Relaxed surfaces of Ca3Al2O6 (R-3)

Miller indices refer to the conventional cell with roughly a = 10.9 Å, c = 13.3 Å. A slab's termination, or an adsorbate's site, needn't be the most stable one. Unless it was free, the lattice is the bulk crystal's, which may come from another functional.

A (10-11) slab (12 Al, 18 Ca and 36 O atoms), relaxed in r2SCAN with the first 26 atoms held:
66
Lattice="7.6777 0 0 0.0514 7.6775 0 0 0 30.3747" pbc="T T F"
Al 2.048 5.689 12.926
O 1.635 3.999 13.098
Al 5.467 2.011 13.163
Al 2.078 2.3 13.214
O 0.536 6.448 13.313
Ca 5.951 5.911 13.382
O 6.19 3.568 13.514
O 3.771 2.13 13.616
O 3.61 6.045 13.636
O 5.849 0.497 13.919
O 1.329 1.922 14.733
Ca 0.051 0.051 15.187
Ca 3.89 0.051 15.187
Ca 0.077 3.89 15.187
Ca 3.916 3.89 15.187
O 6.503 5.857 15.642
O 1.983 7.283 16.455
O 4.222 1.735 16.739
O 4.061 5.65 16.758
O 1.642 4.211 16.861
Ca 1.881 1.868 16.993
O 7.296 1.332 17.062
Al 5.754 5.48 17.161
Al 2.365 5.769 17.212
O 6.197 3.781 17.277
Al 5.784 2.091 17.449
Ca 7.525 7.374 7.663
O 6.288 5.731 7.92
Ca 4.094 3.816 8.284
O 1.685 7.163 8.728
O 2.013 4.065 9.003
O 7.212 1.294 9.138
O 4.164 1.709 9.18
Ca 1.831 1.786 9.358
O 4.064 5.799 9.443
Al 5.792 5.48 9.543
Al 2.301 5.732 9.504
Al 5.778 2.019 9.789
O 5.973 3.752 9.796
O 6.187 6.206 11.075
Ca 4.13 7.475 11.074
O 2.085 6.16 11.21
Ca 0.17 7.667 11.393
O 5.83 1.575 11.487
Ca 7.605 3.697 11.535
O 1.525 1.746 11.634
O 6.25 6.075 18.748
Ca 0.062 0.093 18.861
O 1.949 6.195 18.892
Ca 0.089 4.136 18.98
Ca 3.76 0.261 19.104
O 5.836 1.476 19.138
O 1.756 1.528 19.258
O 1.881 4.036 20.514
Al 2.064 5.778 20.606
Al 2.27 2.375 20.693
O 3.927 1.993 20.782
Al 5.67 1.997 20.822
O 6.47 3.555 21.034
Ca 5.951 6.104 21.072
O 3.558 6.541 21.117
O 0.525 6.012 21.42
O 5.794 0.602 21.895
O 1.755 1.997 22.33
Ca 0.502 3.838 22.345
Ca 3.598 0.608 22.499

A (10-11) slab (12 Al, 18 Ca and 36 O atoms), relaxed in r2SCAN with the first 27 atoms held:
66
Lattice="7.6777 0 0 0.0514 7.6775 0 0 0 29.1083" pbc="T T F"
Ca 0.103 0.102 11.659
Ca 3.942 0.102 11.659
Ca 0.129 3.941 11.659
Ca 3.967 3.941 11.659
O 6.555 5.908 12.114
O 2.034 7.334 12.927
O 4.274 1.786 13.21
O 4.112 5.701 13.23
O 1.693 4.263 13.333
O 7.347 1.383 13.533
Ca 1.932 1.919 13.464
Al 5.805 5.531 13.632
O 6.248 3.832 13.749
Al 2.417 5.82 13.684
Al 5.836 2.142 13.921
O 6.172 6.252 15.187
O 2.258 6.233 15.375
Ca 0.129 0.128 15.498
Ca 3.967 0.128 15.498
Ca 0.154 3.967 15.498
O 5.728 1.7 15.621
O 1.815 1.681 15.808
Al 2.15 5.791 17.075
O 1.738 4.101 17.247
Al 5.57 2.113 17.312
Al 2.181 2.402 17.363
O 0.639 6.55 17.462
Ca 4.582 7.387 7.528
O 6.329 5.989 7.691
O 2.536 6.525 7.813
O 5.829 1.662 7.887
Ca 0.392 7.569 7.897
Ca 7.313 3.552 8.034
O 1.167 1.892 8.257
Al 2.243 5.773 9.385
Al 5.415 1.954 9.575
O 1.599 4.136 9.611
Al 2.004 2.411 9.683
Ca 6.032 5.901 9.905
O 0.763 6.595 9.895
O 3.709 2.119 10
O 6.122 3.504 10.129
O 5.824 0.485 10.431
O 3.728 5.848 10.355
O 1.386 2.041 11.298
Ca 6.041 6.023 17.492
O 3.88 2.271 17.727
O 6.295 3.674 17.677
O 3.645 6.169 17.944
O 5.894 0.609 18.162
O 1.587 1.93 18.934
Ca 3.862 4.078 19.128
Ca 0.255 3.946 19.223
Ca 3.897 0.454 19.318
Ca 0.085 0.21 19.382
O 6.68 5.781 19.892
O 2.07 4.485 20.625
O 4.255 2.284 20.75
O 7.275 2.175 20.857
O 1.821 7.575 20.954
Al 2.521 6.055 21.105
O 4.22 6.309 21.057
Ca 1.887 2.163 21.216
Al 5.77 5.629 21.318
Al 5.772 2.7 21.439
O 5.809 4.211 22.256

A (11-20) slab (12 Al, 18 Ca and 36 O atoms), relaxed in r2SCAN with the first 27 atoms held:
66
Lattice="7.6777 0 0 0.1029 10.8937 0 0 0 25.4141" pbc="T T F"
O 0.536 8.664 10.852
Al 2.048 7.853 11.112
O 4.171 2.288 11.193
Ca 0 0 11.279
Ca 3.839 0 11.279
Ca 1.83 2.562 11.279
Ca 0.051 5.447 11.279
Ca 5.951 8.332 11.279
Al 5.733 3.041 11.447
O 3.61 8.606 11.366
O 7.244 2.229 11.707
O 1.635 6.775 12.426
O 1.88 0.577 12.493
O 6.503 9.886 12.921
O 5.625 3.925 12.964
O 6.19 6.763 13.024
O 1.712 4.044 13.11
Al 2.078 5.652 13.705
Al 5.467 5.41 13.873
O 4.061 10.526 13.859
Ca 0.026 2.723 13.985
Ca 3.865 2.723 13.985
Ca 0.077 8.17 13.985
Ca 3.916 8.17 13.985
Al 2.262 0.036 14.097
O 3.771 5.815 14.11
Al 5.754 10.689 14.264
O 5.89 9.358 7.679
O 7.159 5.249 7.907
O 1.8 9.317 7.964
O 5.975 1.618 8.18
O 4.038 4.89 8.38
Ca 7.601 8.048 8.36
Al 5.664 10.847 8.534
Al 2.145 10.865 8.487
Ca 7.593 3.086 8.556
Ca 4.019 8.426 8.561
O 3.731 0.185 8.711
Ca 4.151 2.545 8.845
Al 5.725 5.412 8.844
Al 2.602 5.369 9.171
O 1.322 1.29 9.285
O 2.263 6.97 9.55
O 5.7 7.015 9.501
O 1.571 4.225 9.851
O 6.038 4.156 10.112
O 5.874 10.396 10.215
O 5.993 1.424 14.842
O 1.849 1.497 14.949
O 1.675 9.533 14.907
O 1.325 6.436 15.063
O 5.919 4.905 15.526
O 6.246 9.652 15.612
Ca 0.338 0.076 16.313
O 3.542 3.152 16.289
O 4.25 7.788 16.281
Ca 5.821 2.893 16.55
O 0.407 3.126 16.475
Ca 3.702 5.476 16.476
Al 2.003 2.282 16.603
Al 5.834 8.305 16.595
Ca 0.286 5.449 16.799
Ca 1.936 7.991 16.969
O 7.26 7.677 17.21
O 1.774 0.889 17.599
O 2.143 6.068 17.774

A (0001) slab (18 Al, 27 Ca and 54 O atoms), relaxed in r2SCAN with the first 43 atoms held:
99
Lattice="10.8215 0 0 5.4107 9.3717 0 0 0 28.7596" pbc="T T F"
O 9.077 5.141 11.972
O 12.652 5.29 11.972
O 10.735 8.312 11.972
Ca 5.411 3.124 12.149
Ca 10.821 3.124 12.149
Ca 8.116 7.81 12.149
Ca 13.527 7.81 12.149
O 8.991 0.958 12.325
O 1.745 1.107 12.325
O 5.497 7.307 12.325
Ca 0 0 13.463
Al 13.247 4.654 13.493
Al 8.228 4.944 13.493
Al 10.989 9.146 13.493
O 5.838 1.475 13.711
O 3.769 3.578 13.711
O 6.625 4.318 13.711
O 11.968 3.641 14.15
O 7.991 6.559 14.15
O 12.506 8.544 14.15
Ca 2.705 1.562 14.38
Ca 8.116 1.562 14.38
Ca 5.411 6.248 14.38
O 9.137 3.952 14.61
O 13.652 5.937 14.61
O 9.675 8.855 14.61
O 10.394 1.648 15.049
O 15.018 8.177 15.049
O 7.052 8.918 15.049
Ca 5.411 3.124 15.296
Al 10.654 3.35 15.266
Al 13.415 7.552 15.266
Al 8.395 7.841 15.266
O 3.666 2.017 16.435
O 7.242 2.166 16.435
O 5.325 5.188 16.435
Ca 0 0 16.611
Ca 5.411 0 16.611
Ca 2.705 4.686 16.611
Ca 8.116 4.686 16.611
O 10.908 4.183 16.787
O 8.991 7.205 16.787
O 12.566 7.355 16.787
O 11.024 3.251 7.466
Ca 10.541 0.195 7.595
O 14.14 8.457 7.594
O 6.926 8.408 7.749
Ca 10.8 5.468 7.857
O 9.401 6.911 9.013
Al 7.826 7.792 9.036
Al 13.55 7.829 9.042
Al 11 2.814 9.121
O 12.304 6.542 9.098
Ca 5.571 2.991 9.196
O 9.956 1.474 9.624
O 10.452 4.279 9.917
Ca 10.573 9.07 9.93
O 1.744 2.654 9.973
Ca 8.235 4.75 10.033
Ca 13.587 4.846 10.026
O 6.995 6.664 10.145
O 14.652 7.025 10.188
O 8.27 9.064 10.219
O 12.939 9.133 10.167
O 7.374 2.626 10.319
O 4.338 1.821 10.504
O 5.099 4.703 10.452
Al 8.482 1.229 10.597
Al 2.6 1.345 10.766
Al 5.378 6.471 10.769
Ca 10.834 6.202 10.957
Ca 10.848 6.217 17.787
Al 7.965 1.504 17.918
Al 5.572 6.069 17.975
Al 3.062 1.806 18.126
O 6.218 7.75 18.169
O 9.2 0.24 18.294
O 1.287 1.566 18.388
O 6.965 5.201 18.57
O 3.763 0.305 18.737
O 6.629 0.705 18.714
O 12.507 5.121 18.763
Ca 13.203 7.7 18.845
Ca 10.941 3.504 18.903
O 4.078 6.131 18.859
Ca 8.438 7.361 18.897
O 8.591 2.759 18.982
O 3.665 3.205 19.017
O 9.419 5.251 19.374
O 10.914 7.786 19.395
Ca 5.664 9.353 19.441
Al 3.151 4.805 19.641
Al 5.241 0.1 19.676
Al 7.976 4.316 19.676
Ca 7.505 1.614 20.812
O 5.471 1.002 21.142
O 7.119 3.689 21.059
Ca 4.856 3.217 21.2
O 3.38 4.728 21.321
